Relaxed structures: P63/mmc Be(0001) on Pm-3m BaZrO3(100)

21 cells of Be(0001) on 5 of BaZrO3(100), with [5-4-10] along [011]; the film is strained by −0.9% and −4.6% in the plane and −0.2% along its normal. The learned potential PET-MAD placed the film on the substrate, for up to three pairs of terminations. DFT then relaxed up to 6 Å on each side of the interface, with the rest of the substrate held and the rest of the film rigid, and the same atoms of each slab alone.

The interface (Ba25Be126O75Zr25), relaxed in r2SCAN+rVV10:
251
Lattice="4.1947 4.1947 0 -12.5841 8.3894 0 0 0 44.8" pbc="T T F"
O -2.106 2.092 7.114
O 2.089 2.092 7.114
O -6.301 6.287 7.114
O -2.106 6.287 7.114
O -6.301 10.481 7.114
Ba -4.188 4.197 7.264
Ba 0.007 4.197 7.264
Ba -12.577 8.392 7.264
Ba -8.383 8.392 7.264
Ba -4.188 8.392 7.264
Zr -2.097 2.097 9.156
O -0.001 2.091 9.182
Zr 2.098 2.097 9.156
O -2.099 4.192 9.181
O 2.095 4.192 9.181
O -8.391 6.285 9.182
Zr -6.291 6.291 9.156
O -4.196 6.285 9.182
Zr -2.097 6.291 9.156
O -0.001 6.285 9.182
O -10.489 8.387 9.181
O -6.294 8.387 9.181
O -2.1 8.387 9.181
O -8.391 10.48 9.182
Zr -6.291 10.486 9.156
Ba 0 -0.001 11.329
O -2.098 2.096 11.306
O 2.097 2.096 11.306
Ba -4.194 4.194 11.329
Ba 0 4.194 11.329
O -6.293 6.29 11.306
O -2.098 6.29 11.306
Ba -8.389 8.389 11.329
Ba -4.194 8.389 11.329
O -6.293 10.485 11.306
Zr -2.097 2.097 13.396
O 0 2.097 13.396
Zr 2.097 2.097 13.396
O -6.292 4.195 13.396
O -2.097 4.195 13.396
O 2.097 4.195 13.396
O -8.389 6.292 13.396
Zr -6.292 6.292 13.396
O -4.195 6.292 13.396
Zr -2.097 6.292 13.396
O 0 6.292 13.396
O -10.487 8.389 13.396
O -6.292 8.389 13.396
O -8.389 10.487 13.396
Zr -6.292 10.487 13.396
Ba 0 0 15.493
O -2.097 2.097 15.493
O 2.097 2.097 15.493
Ba -4.195 4.195 15.493
Ba 0 4.195 15.493
O -6.292 6.292 15.493
O -2.097 6.292 15.493
Ba -8.389 8.389 15.493
Ba -4.195 8.389 15.493
O -6.292 10.487 15.493
Zr -2.097 2.097 17.591
O 0 2.097 17.591
Zr 2.097 2.097 17.591
O -6.292 4.195 17.591
O -2.097 4.195 17.591
O 2.097 4.195 17.591
O -8.389 6.292 17.591
Zr -6.292 6.292 17.591
O -4.195 6.292 17.591
Zr -2.097 6.292 17.591
O 0 6.292 17.591
O -10.487 8.389 17.591
O -6.292 8.389 17.591
O -8.389 10.487 17.591
Zr -6.292 10.487 17.591
Ba 0 0 19.688
O -2.097 2.097 19.688
O 2.097 2.097 19.688
Ba -4.195 4.195 19.688
Ba 0 4.195 19.688
O -6.292 6.292 19.688
O -2.097 6.292 19.688
Ba -8.389 8.389 19.688
Ba -4.195 8.389 19.688
O -6.292 10.487 19.688
O -8.389 6.29 21.749
O -6.291 8.387 21.735
Zr -2.097 2.095 21.768
O -0.004 2.089 21.771
Zr 2.09 2.1 21.774
O -2.08 4.184 21.762
O 2.081 4.202 21.763
Zr -6.288 6.294 21.765
O -4.187 6.287 21.755
Zr -2.09 6.285 21.775
O 0.003 6.297 21.772
O -10.501 8.396 21.811
O -2.083 8.378 21.813
O -8.397 10.486 21.753
Zr -6.295 10.48 21.765
O -2.099 2.096 23.916
O 2.096 2.242 23.891
Ba -4.187 4.236 23.885
Ba 0.001 4.19 23.925
O -2.094 6.137 23.895
O -6.284 6.323 23.853
Ba -8.378 8.358 23.882
Ba -4.206 8.412 23.884
O -6.295 10.445 23.852
Ba -8.397 12.533 23.884
O -0.021 2.025 25.731
O -6.267 4.223 25.703
O 0.025 6.351 25.74
O -10.507 8.349 25.699
O -8.388 6.286 25.781
O -4.165 6.299 25.776
O -6.293 8.384 25.755
O -8.416 10.471 25.767
Zr -2.096 2.091 25.934
Zr -6.287 6.333 25.88
Zr -2.09 6.44 25.899
Zr -10.494 10.327 25.895
Zr -6.298 10.434 25.88
O 1.99 4.177 26.247
O -1.981 4.197 26.259
Be 1.89 4.114 27.79
Be -1.862 4.267 27.798
Be -0.243 0.943 28.673
Be -0.123 3.103 28.745
Be -3.906 3.237 28.707
Be -5.684 4.469 28.689
Be -3.476 7.657 28.744
Be -7.273 7.893 28.726
Be -11.072 8.104 28.671
Be -5.278 8.872 28.741
Be -9.067 9.098 28.742
Be -8.883 11.294 28.701
Be 1.751 1.934 28.808
Be -2.06 2.043 28.835
Be 0.136 5.261 28.761
Be -3.658 5.433 28.756
Be -7.468 5.683 28.767
Be -1.697 6.434 28.831
Be -5.504 6.666 28.819
Be -9.283 6.885 28.759
Be -7.046 10.097 28.817
Be -2.601 3.3 30.55
Be 3.157 4.115 30.534
Be -0.826 2.101 30.593
Be 1.176 3.111 30.57
Be -0.606 4.291 30.599
Be -4.397 4.46 30.598
Be -6.205 5.663 30.632
Be -0.429 6.45 30.585
Be -4.213 6.653 30.584
Be -8.008 6.875 30.584
Be -2.205 7.661 30.598
Be -6.008 7.865 30.601
Be -9.812 8.077 30.58
Be -4.003 8.856 30.606
Be -7.802 9.085 30.604
Be -11.595 9.3 30.584
Be -5.8 10.069 30.63
Be -9.607 10.309 30.602
Be -7.613 11.293 30.579
Be 1.361 5.313 30.652
Be -2.427 5.487 30.662
Be -0.283 0.919 32.403
Be 1.713 1.914 32.437
Be -0.085 3.103 32.426
Be -3.876 3.288 32.407
Be 1.912 4.107 32.376
Be -1.88 4.299 32.385
Be -5.675 4.497 32.41
Be 0.114 5.302 32.436
Be -3.685 5.492 32.431
Be -7.476 5.701 32.422
Be -1.686 6.498 32.449
Be -5.486 6.698 32.434
Be -9.279 6.907 32.419
Be -3.477 7.687 32.409
Be -7.28 7.905 32.408
Be -11.074 8.11 32.401
Be -5.279 8.895 32.412
Be -9.079 9.109 32.406
Be -7.078 10.106 32.429
Be -8.877 11.307 32.413
Be -2.079 2.109 32.456
Be -0.812 2.078 34.231
Be 1.185 3.077 34.231
Be -2.61 3.276 34.231
Be 3.183 4.075 34.231
Be -0.612 4.275 34.231
Be -4.408 4.475 34.231
Be 1.385 5.274 34.231
Be -2.41 5.474 34.231
Be -6.205 5.673 34.231
Be -0.413 6.472 34.231
Be -4.208 6.672 34.231
Be -8.003 6.872 34.231
Be -2.21 7.671 34.231
Be -6.006 7.871 34.231
Be -9.801 8.07 34.231
Be -4.008 8.869 34.231
Be -7.803 9.069 34.231
Be -11.599 9.269 34.231
Be -5.806 10.068 34.231
Be -9.601 10.268 34.231
Be -7.604 11.266 34.231
Be -0.287 0.907 36.016
Be 1.711 1.906 36.016
Be -2.084 2.106 36.016
Be -0.087 3.104 36.016
Be -3.882 3.304 36.016
Be 1.91 4.103 36.016
Be -1.885 4.303 36.016
Be -5.68 4.503 36.016
Be 0.113 5.301 36.016
Be -3.683 5.501 36.016
Be -7.478 5.701 36.016
Be -1.685 6.5 36.016
Be -5.48 6.7 36.016
Be -9.275 6.899 36.016
Be -3.483 7.699 36.016
Be -7.278 7.898 36.016
Be -11.073 8.098 36.016
Be -5.28 8.897 36.016
Be -9.076 9.097 36.016
Be -7.078 10.095 36.016
Be -8.876 11.294 36.016
Be -0.813 2.075 37.854
Be 1.184 3.074 37.854
Be -2.611 3.274 37.854
Be 3.182 4.073 37.854
Be -0.614 4.272 37.854
Be -4.409 4.472 37.854
Be 1.384 5.271 37.854
Be -2.411 5.471 37.854
Be -6.206 5.671 37.854
Be -0.414 6.47 37.854
Be -4.209 6.669 37.854
Be -8.004 6.869 37.854
Be -2.211 7.668 37.854
Be -6.007 7.868 37.854
Be -9.802 8.068 37.854
Be -4.009 8.867 37.854
Be -7.804 9.066 37.854
Be -11.6 9.266 37.854
Be -5.807 10.065 37.854
Be -9.602 10.265 37.854
Be -7.605 11.264 37.854

The strained slab of P63/mmc Be(0001) alone (Be126), relaxed in r2SCAN+rVV10:
126
Lattice="4.1947 4.1947 0 -12.5841 8.3894 0 0 0 22.4" pbc="T T F"
Be -0.297 0.89 6.612
Be 1.7 1.888 6.612
Be -2.095 2.088 6.612
Be -0.097 3.087 6.612
Be -3.893 3.287 6.612
Be 1.9 4.085 6.612
Be -1.895 4.285 6.612
Be -5.69 4.485 6.612
Be 0.102 5.284 6.612
Be -3.693 5.484 6.612
Be -7.488 5.684 6.612
Be -1.695 6.482 6.612
Be -5.491 6.682 6.612
Be -9.286 6.882 6.612
Be -3.493 7.681 6.612
Be -7.288 7.881 6.612
Be -11.084 8.08 6.612
Be -5.291 8.879 6.612
Be -9.086 9.079 6.612
Be -7.089 10.078 6.612
Be -8.886 11.276 6.612
Be -0.813 2.061 8.463
Be 1.184 3.06 8.463
Be -2.611 3.26 8.463
Be 3.182 4.059 8.463
Be -0.614 4.258 8.463
Be -4.409 4.458 8.463
Be 1.384 5.257 8.463
Be -2.411 5.457 8.463
Be -6.207 5.657 8.463
Be -0.414 6.455 8.463
Be -4.209 6.655 8.463
Be -8.004 6.855 8.463
Be -2.212 7.654 8.463
Be -6.007 7.854 8.463
Be -9.802 8.053 8.463
Be -4.009 8.852 8.463
Be -7.804 9.052 8.463
Be -11.6 9.252 8.463
Be -5.807 10.051 8.463
Be -9.602 10.251 8.463
Be -7.605 11.249 8.463
Be -0.286 0.886 10.278
Be 1.711 1.885 10.278
Be -2.084 2.084 10.278
Be -0.087 3.083 10.278
Be -3.882 3.283 10.278
Be 1.911 4.082 10.278
Be -1.884 4.282 10.278
Be -5.68 4.481 10.278
Be 0.113 5.28 10.278
Be -3.682 5.48 10.278
Be -7.477 5.68 10.278
Be -1.685 6.479 10.278
Be -5.48 6.678 10.278
Be -9.275 6.878 10.278
Be -3.482 7.677 10.278
Be -7.277 7.877 10.278
Be -11.073 8.077 10.278
Be -5.28 8.876 10.278
Be -9.075 9.075 10.278
Be -7.078 10.074 10.278
Be -8.876 11.273 10.278
Be -0.816 2.058 12.087
Be 1.182 3.056 12.087
Be -2.613 3.256 12.087
Be 3.179 4.055 12.087
Be -0.616 4.255 12.087
Be -4.411 4.455 12.087
Be 1.382 5.254 12.087
Be -2.414 5.453 12.087
Be -6.209 5.653 12.087
Be -0.416 6.452 12.087
Be -4.211 6.652 12.087
Be -8.007 6.851 12.087
Be -2.214 7.651 12.087
Be -6.009 7.85 12.087
Be -9.804 8.05 12.087
Be -4.012 8.849 12.087
Be -7.807 9.049 12.087
Be -11.602 9.248 12.087
Be -5.809 10.047 12.087
Be -9.605 10.247 12.087
Be -7.607 11.246 12.087
Be -0.29 0.887 13.872
Be 1.707 1.885 13.872
Be -2.088 2.085 13.872
Be -0.091 3.084 13.872
Be -3.886 3.284 13.872
Be 1.907 4.083 13.872
Be -1.888 4.282 13.872
Be -5.683 4.482 13.872
Be 0.109 5.281 13.872
Be -3.686 5.481 13.872
Be -7.481 5.681 13.872
Be -1.688 6.48 13.872
Be -5.484 6.679 13.872
Be -9.279 6.879 13.872
Be -3.486 7.678 13.872
Be -7.282 7.878 13.872
Be -11.077 8.078 13.872
Be -5.284 8.877 13.872
Be -9.079 9.076 13.872
Be -7.082 10.075 13.872
Be -8.88 11.274 13.872
Be -0.817 2.055 15.71
Be 1.181 3.054 15.71
Be -2.615 3.253 15.71
Be 3.178 4.052 15.71
Be -0.617 4.252 15.71
Be -4.412 4.452 15.71
Be 1.381 5.251 15.71
Be -2.415 5.45 15.71
Be -6.21 5.65 15.71
Be -0.417 6.449 15.71
Be -4.213 6.649 15.71
Be -8.008 6.849 15.71
Be -2.215 7.648 15.71
Be -6.01 7.847 15.71
Be -9.805 8.047 15.71
Be -4.013 8.846 15.71
Be -7.808 9.046 15.71
Be -11.603 9.246 15.71
Be -5.81 10.045 15.71
Be -9.606 10.244 15.71
Be -7.608 11.243 15.71

The interface (Ba25Be126O75Zr25), relaxed in r2SCAN+rVV10:
251
Lattice="4.1947 4.1947 0 -12.5841 8.3894 0 0 0 44.8" pbc="T T F"
Zr -2.099 2.093 6.979
O 0.002 2.095 6.951
O -6.289 4.192 6.952
O -2.094 4.192 6.952
O 2.101 4.192 6.952
O -8.387 6.289 6.951
Zr -6.294 6.288 6.979
O -4.192 6.289 6.951
Zr -2.099 6.288 6.979
O 0.002 6.289 6.951
O -10.483 8.387 6.952
O -6.289 8.387 6.952
Zr -10.489 10.483 6.979
O -8.387 10.484 6.951
Zr -6.294 10.483 6.979
Ba -4.197 4.192 8.886
Ba -0.002 4.192 8.886
Ba 4.193 4.192 8.886
Ba -8.391 8.387 8.886
Ba -4.197 8.387 8.886
O -2.095 2.096 8.962
O -6.29 6.29 8.962
O -2.095 6.291 8.962
O -10.485 10.485 8.962
O -6.29 10.485 8.962
Zr -2.1 2.096 11.082
O 0.001 2.095 11.072
Zr 2.095 2.096 11.082
O -6.289 4.194 11.074
O -2.094 4.194 11.074
O 2.1 4.194 11.074
O -8.388 6.289 11.072
Zr -6.294 6.291 11.082
O -4.193 6.289 11.072
Zr -2.1 6.291 11.082
O 0.001 6.289 11.072
O -10.484 8.388 11.074
O -6.289 8.388 11.074
O -8.388 10.484 11.072
Zr -6.294 10.486 11.082
Ba 0 0 13.157
O -2.097 2.097 13.157
O 2.097 2.097 13.157
Ba -4.195 4.195 13.157
Ba 0 4.195 13.157
O -6.292 6.292 13.157
O -2.097 6.292 13.157
Ba -8.389 8.389 13.157
Ba -4.195 8.389 13.157
O -6.292 10.487 13.157
Zr -2.097 2.097 15.254
O 0 2.097 15.254
Zr 2.097 2.097 15.254
O -6.292 4.195 15.254
O -2.097 4.195 15.254
O 2.097 4.195 15.254
O -8.389 6.292 15.254
Zr -6.292 6.292 15.254
O -4.195 6.292 15.254
Zr -2.097 6.292 15.254
O 0 6.292 15.254
O -10.487 8.389 15.254
O -6.292 8.389 15.254
O -8.389 10.487 15.254
Zr -6.292 10.487 15.254
Ba 0 0 17.352
O -2.097 2.097 17.352
O 2.097 2.097 17.352
Ba -4.195 4.195 17.352
Ba 0 4.195 17.352
O -6.292 6.292 17.352
O -2.097 6.292 17.352
Ba -8.389 8.389 17.352
Ba -4.195 8.389 17.352
O -6.292 10.487 17.352
Zr -2.097 2.097 19.449
O 0 2.097 19.449
Zr 2.097 2.097 19.449
O -6.292 4.195 19.449
O -2.097 4.195 19.449
O 2.097 4.195 19.449
O -8.389 6.292 19.449
Zr -6.292 6.292 19.449
O -4.195 6.292 19.449
Zr -2.097 6.292 19.449
O 0 6.292 19.449
O -10.487 8.389 19.449
O -6.292 8.389 19.449
O -8.389 10.487 19.449
Zr -6.292 10.487 19.449
Ba 0 0.002 21.522
O -2.098 2.106 21.537
O 2.092 2.095 21.535
Ba -4.196 4.195 21.523
Ba 0 4.196 21.524
O -6.293 6.291 21.534
O -2.099 6.294 21.538
Ba -8.39 8.391 21.52
Ba -4.196 8.39 21.52
O -6.291 10.494 21.533
O -0.002 2.102 23.648
O -6.294 4.202 23.641
O 2.096 4.197 23.63
O -8.392 6.296 23.637
O -4.198 6.293 23.636
O -0.005 6.296 23.638
O -10.49 8.391 23.643
O -6.293 8.394 23.614
O -8.39 10.491 23.628
Zr -2.099 2.099 23.68
Zr 2.097 2.101 23.676
O -2.1 4.199 23.659
Zr -6.296 6.296 23.671
Zr -2.101 6.295 23.678
Zr -6.292 10.489 23.669
Ba -4.211 4.194 25.593
Ba 0.006 4.204 25.601
Ba -12.576 8.384 25.59
Ba -8.374 8.396 25.589
Ba -4.211 8.386 25.59
O -2.122 2.078 25.72
O 2.108 2.106 25.718
O -6.291 6.341 25.717
O -2.105 6.332 25.723
O -6.31 10.463 25.715
Be -2.638 6.985 28.722
Be -6.433 7.187 28.715
Be -1.241 1.389 28.785
Be 0.743 2.392 28.818
Be -3.045 2.591 28.775
Be 2.757 3.399 28.821
Be -2.831 4.776 28.848
Be -6.629 4.976 28.81
Be -0.838 5.783 28.821
Be -4.636 5.982 28.839
Be -8.439 6.185 28.842
Be -10.229 7.394 28.77
Be -6.234 9.376 28.761
Be -10.032 9.579 28.756
Be -8.046 10.582 28.837
Be -1.034 3.595 28.866
Be -4.828 3.791 28.887
Be 0.955 4.581 28.888
Be -4.434 8.182 28.894
Be -8.236 8.381 28.896
Be -12.033 8.58 28.897
Be 2.038 2.361 30.646
Be -7.148 6.159 30.645
Be -6.749 10.551 30.639
Be 0.039 1.363 30.691
Be -1.759 2.56 30.66
Be 0.241 3.561 30.703
Be -3.555 3.762 30.694
Be 2.239 4.559 30.686
Be -1.556 4.758 30.69
Be -5.351 4.957 30.689
Be 0.438 5.759 30.683
Be -3.354 5.96 30.663
Be -1.359 6.956 30.672
Be -5.152 7.156 30.683
Be -8.946 7.356 30.692
Be -3.157 8.156 30.683
Be -6.951 8.355 30.676
Be -10.745 8.554 30.679
Be -4.952 9.35 30.686
Be -8.749 9.55 30.689
Be -8.546 11.75 30.7
Be -1.228 1.386 32.491
Be 0.772 2.385 32.494
Be -3.024 2.586 32.489
Be 2.767 3.383 32.495
Be -1.028 3.584 32.502
Be -4.823 3.785 32.505
Be 0.969 4.582 32.507
Be -2.827 4.782 32.502
Be -6.622 4.982 32.495
Be -0.828 5.781 32.495
Be -4.622 5.981 32.496
Be -8.416 6.179 32.495
Be -2.626 6.98 32.482
Be -6.422 7.179 32.48
Be -10.217 7.378 32.487
Be -4.423 8.179 32.507
Be -8.218 8.377 32.507
Be -12.014 8.576 32.508
Be -6.222 9.376 32.487
Be -10.017 9.575 32.487
Be -8.016 10.574 32.495
Be 0.044 1.357 34.308
Be 2.042 2.356 34.308
Be -1.753 2.555 34.308
Be 0.244 3.554 34.308
Be -3.551 3.754 34.308
Be 2.242 4.553 34.308
Be -1.554 4.753 34.308
Be -5.349 4.952 34.308
Be 0.444 5.751 34.308
Be -3.351 5.951 34.308
Be -7.147 6.151 34.308
Be -1.354 6.95 34.308
Be -5.149 7.149 34.308
Be -8.944 7.349 34.308
Be -3.151 8.148 34.308
Be -6.947 8.348 34.308
Be -10.742 8.548 34.308
Be -4.949 9.347 34.308
Be -8.744 9.546 34.308
Be -6.747 10.545 34.308
Be -8.545 11.744 34.308
Be -1.228 1.384 36.092
Be 0.77 2.383 36.092
Be -3.026 2.583 36.092
Be 2.767 3.382 36.092
Be -1.028 3.582 36.092
Be -4.823 3.781 36.092
Be 0.969 4.58 36.092
Be -2.826 4.78 36.092
Be -6.621 4.98 36.092
Be -0.828 5.779 36.092
Be -4.624 5.979 36.092
Be -8.419 6.178 36.092
Be -2.626 6.977 36.092
Be -6.421 7.177 36.092
Be -10.217 7.377 36.092
Be -4.424 8.176 36.092
Be -8.219 8.376 36.092
Be -12.014 8.575 36.092
Be -6.222 9.374 36.092
Be -10.017 9.574 36.092
Be -8.019 10.573 36.092
Be 0.043 1.354 37.93
Be 2.041 2.353 37.93
Be -1.754 2.553 37.93
Be 0.243 3.551 37.93
Be -3.552 3.751 37.93
Be 2.241 4.55 37.93
Be -1.555 4.75 37.93
Be -5.35 4.949 37.93
Be 0.443 5.748 37.93
Be -3.352 5.948 37.93
Be -7.148 6.148 37.93
Be -1.355 6.947 37.93
Be -5.15 7.147 37.93
Be -8.945 7.346 37.93
Be -3.153 8.146 37.93
Be -6.948 8.345 37.93
Be -10.743 8.545 37.93
Be -4.95 9.344 37.93
Be -8.745 9.544 37.93
Be -6.748 10.542 37.93
Be -8.546 11.741 37.93
